Relaxed surfaces of WBa6O6F6 (R-3)

Miller indices refer to the conventional cell with roughly a = 10.8 Å, c = 10.6 Å. A slab's termination, or an adsorbate's site, needn't be the most stable one. Unless it was free, the lattice is the bulk crystal's, which may come from another functional.

A (0001) slab (18 Ba, 18 F, 18 O and 3 W atoms), relaxed in r2SCAN+rVV10:
57
Lattice="10.7966 0 0 5.3983 9.3501 0 0 0 24.9747" pbc="T T F"
O 1.597 0.311 8.121
O 9.729 1.227 8.121
F 12.273 4.58 8.129
F 8.627 5.782 8.129
O 4.869 7.812 8.121
F 11.49 8.338 8.129
Ba 7.354 1.053 9.046
Ba 2.633 2.455 9.046
Ba 10.032 3.735 8.961
Ba 6.208 5.842 9.046
Ba 13.342 6.821 8.961
Ba 9.015 8.144 8.961
W 0 0 9.066
F 4.71 1.061 9.632
F 7.522 3.549 9.632
F 3.962 4.74 9.632
O 11.29 1.6 10.215
O 6.537 8.122 10.215
O 14.562 8.978 10.215
O 10.314 4.677 11.41
O 12.385 6.593 11.41
O 9.69 7.429 11.41
F 6.966 1.402 11.588
F 3.13 2.616 11.588
F 6.099 5.332 11.588
Ba 4.679 0.611 12.387
Ba 7.928 3.746 12.387
Ba 3.588 4.993 12.387
W 10.797 6.233 12.487
Ba 11.516 2.506 12.588
Ba 7.208 7.474 12.588
Ba 13.665 8.721 12.588
F 2.269 0.501 13.387
F 9.228 1.714 13.387
F 4.698 7.135 13.387
O 11.903 5.037 13.565
O 9.208 5.873 13.565
O 11.279 7.789 13.565
O 4.904 1.517 14.76
O 7.031 3.489 14.76
O 4.26 4.344 14.76
F 11.485 2.055 15.343
F 6.834 7.727 15.343
F 14.071 8.918 15.343
Ba 2.765 0.662 15.928
Ba 8.841 2.064 15.928
W 5.398 3.117 15.909
Ba 4.589 6.625 15.928
Ba 12.578 4.322 16.014
Ba 8.251 5.646 16.014
Ba 11.561 8.732 16.014
F 10.103 4.129 16.846
F 12.966 6.685 16.846
F 9.321 7.886 16.846
O 6.466 1.889 16.853
O 3.801 2.806 16.853
O 5.928 4.655 16.853

A (3-1-21) slab (24 Ba, 24 F, 24 O and 4 W atoms), relaxed in r2SCAN+rVV10 with the first 32 atoms held:
76
Lattice="7.1565 0 0 2.9628 14.7995 0 0 0 28.7825" pbc="T T F"
F 4.543 8.369 11.943
O 8.616 10.671 12.239
O 3.859 12.16 12.329
Ba 5.969 6.16 12.461
Ba 2.062 8.1 12.485
Ba 5.905 10.514 12.707
W 9.132 12.492 12.716
Ba 5.202 14.469 12.725
Ba 6.082 2.084 12.947
Ba 2.175 4.024 12.971
O 7.248 12.824 13.103
O 9.647 14.312 13.193
F 3.601 1.815 13.489
F 3.551 6.144 13.553
F 6.905 8.215 13.652
O 6.945 4.393 14.181
O 9.343 12.037 14.602
F 2.226 8.215 15.13
F 5.581 10.286 15.229
F 5.53 14.615 15.294
O 6.641 2.118 15.589
O 1.884 3.606 15.68
Ba 6.956 12.406 15.812
Ba 3.05 14.346 15.835
Ba 3.929 1.961 16.058
W 7.156 3.938 16.067
Ba 3.227 5.915 16.076
Ba 7.069 8.33 16.298
Ba 3.163 10.27 16.322
O 5.273 4.27 16.454
O 7.672 5.759 16.544
F 4.589 8.061 16.84
F 3.87 2.236 8.241
F 3.299 10.477 8.506
F 6.788 12.58 8.45
O 3.326 14.704 8.495
O 7.758 4.765 8.645
Ba 8.107 14.776 9.035
Ba 1.413 1.934 9.112
Ba 5.095 4.279 9.106
O 2.953 5.901 9.288
Ba 4.297 8.254 9.28
Ba 4.338 12.726 9.467
O 8.679 8.036 9.633
Ba 8.175 10.798 9.601
W 8.285 6.194 9.657
O 6.389 6.643 9.819
F 5.737 10.238 10.12
F 6.114 2.202 10.194
F 2.823 0.021 10.304
O 8.91 12.946 10.868
O 1.201 5.784 11.429
F 4.597 4.11 11.669
F 1.261 2.007 11.782
F 7.871 14.423 17.001
F 4.535 12.32 17.114
O 7.93 10.646 17.354
O 7.378 3.484 17.915
F 3.346 1.609 18.479
F 3.018 14.228 18.589
F 3.395 6.192 18.662
O 2.743 9.787 18.963
O 7.609 8.394 19.15
W 8.003 10.236 19.125
Ba 8.113 5.632 19.181
Ba 4.794 3.704 19.316
Ba 4.835 8.175 19.503
O 6.179 10.529 19.495
Ba 1.025 1.654 19.747
Ba 4.037 12.151 19.677
Ba 7.718 14.496 19.67
O 8.53 11.665 20.137
O 5.806 1.726 20.288
F 2.344 3.85 20.332
F 5.832 5.953 20.277
F 5.262 14.194 20.542

A (10-11) slab (12 Ba, 12 F, 12 O and 2 W atoms), relaxed in r2SCAN+rVV10:
38
Lattice="7.1565 0 0 -0.9876 7.088 0 0 0 29.312" pbc="T T F"
F 5.304 2.441 8.003
F 2.497 0.429 8.306
Ba 0 0.957 8.448
O 5.762 5.76 9.384
Ba 1.225 5.32 9.455
F 1.425 2.798 9.667
Ba 3.975 1.88 10.035
O 3.282 6.192 10.742
O 6.35 0.791 10.937
W 5.167 5.923 11.182
O 4.942 4.015 11.383
O -0.082 5.685 11.67
Ba 0.179 2.947 12.054
F 2.627 1.967 12.295
O 4.668 6.11 13.065
Ba 1.973 6.627 13.067
Ba 4.092 3.605 13.904
F 1.612 4.192 13.962
F 6.428 2.51 14.384
F 3.935 1.174 14.928
Ba 6.271 0.079 15.408
F 0.607 6.58 15.35
Ba 0.246 4.144 16.245
O 4.707 4.662 16.247
F 0.579 1.717 17.017
Ba 3.027 0.737 17.258
O 2.301 5.087 17.642
O 4.433 6.756 17.929
W 4.208 4.849 18.13
O 4.012 2.893 18.375
O 6.093 4.58 18.57
Ba 6.388 1.804 19.277
F 1.781 0.886 19.645
O 3.613 5.012 19.928
Ba 0.993 5.452 19.857
Ba 3.206 2.727 20.864
F 0.709 3.255 21.006
F 5.058 1.243 21.309

A (10-10) slab (24 Ba, 24 F, 24 O and 4 W atoms), relaxed in r2SCAN+rVV10 with the first 28 atoms held:
76
Lattice="10.547 0 0 0 10.7966 0 0 0 28.2673" pbc="T T F"
Ba 7.047 8.25 11.947
Ba 0.015 6.128 11.978
F 9.704 8.573 12.086
O 4.587 9.206 12.213
W 3.516 0 12.575
O 2.444 1.59 12.937
F 7.875 2.223 13.064
Ba 10.532 2.547 13.203
Ba 7.016 4.669 13.172
F 4.359 4.71 13.522
Ba 3.531 7.216 13.8
O 2.444 9.688 13.771
F 6.188 6.934 14.011
O 4.587 0.482 14.133
O 9.475 4.917 14.134
F 7.875 9.261 14.256
O 1.072 6.507 14.496
Ba 10.532 8.979 14.467
F 9.704 0.688 14.745
Ba 7.047 0.73 15.095
Ba 3.531 2.851 15.064
F 6.188 3.175 15.203
O 1.072 3.808 15.33
W 0 5.398 15.692
O 9.475 6.988 16.054
F 4.359 7.622 16.181
Ba 7.016 7.945 16.32
Ba 3.5 10.067 16.289
O 7.31 6.07 8.038
F 4.1 9.004 8.014
Ba 6.556 8.576 8.064
F 6.033 0.4 8.346
O 0.945 0.77 8.414
Ba 3.375 0.68 8.797
Ba 0.128 2.952 8.772
F 2.729 3.194 8.904
O 8.166 3.889 9.372
W 7.097 5.365 9.683
F 0.876 7.526 9.89
O 5.902 6.977 10.012
F 7.846 9.77 9.956
Ba 0.016 9.999 10.02
Ba 3.396 7.933 10.196
Ba 7.014 1.653 10.379
O 5.81 4.259 10.431
F 9.61 1.508 10.804
O 2.444 10.281 11.045
F 0.809 3.844 11.118
O 8.128 5.987 11.082
Ba 3.434 3.524 11.307
O 4.589 1.091 11.371
F 2.638 6.021 11.689
F 0.878 10.174 16.578
O 9.473 4.307 16.897
Ba 0.081 1.874 16.96
F 2.707 1.554 17.149
O 1.071 5.914 17.223
O 5.935 10.208 17.185
F 4.453 3.89 17.463
O 8.253 1.139 17.836
Ba 7.048 3.745 17.888
Ba 0.119 8.262 18.072
Ba 3.5 6.196 18.247
F 6.216 6.425 18.312
O 8.161 9.218 18.255
F 2.639 8.669 18.377
W 6.966 0.033 18.584
O 5.897 1.509 18.896
F 0.787 2.204 19.363
Ba 3.388 2.446 19.496
Ba 0.14 4.718 19.47
O 2.57 4.628 19.853
F 8.03 4.998 19.921
Ba 7.506 7.619 20.204
O 6.753 10.125 20.229
F 9.962 7.191 20.253
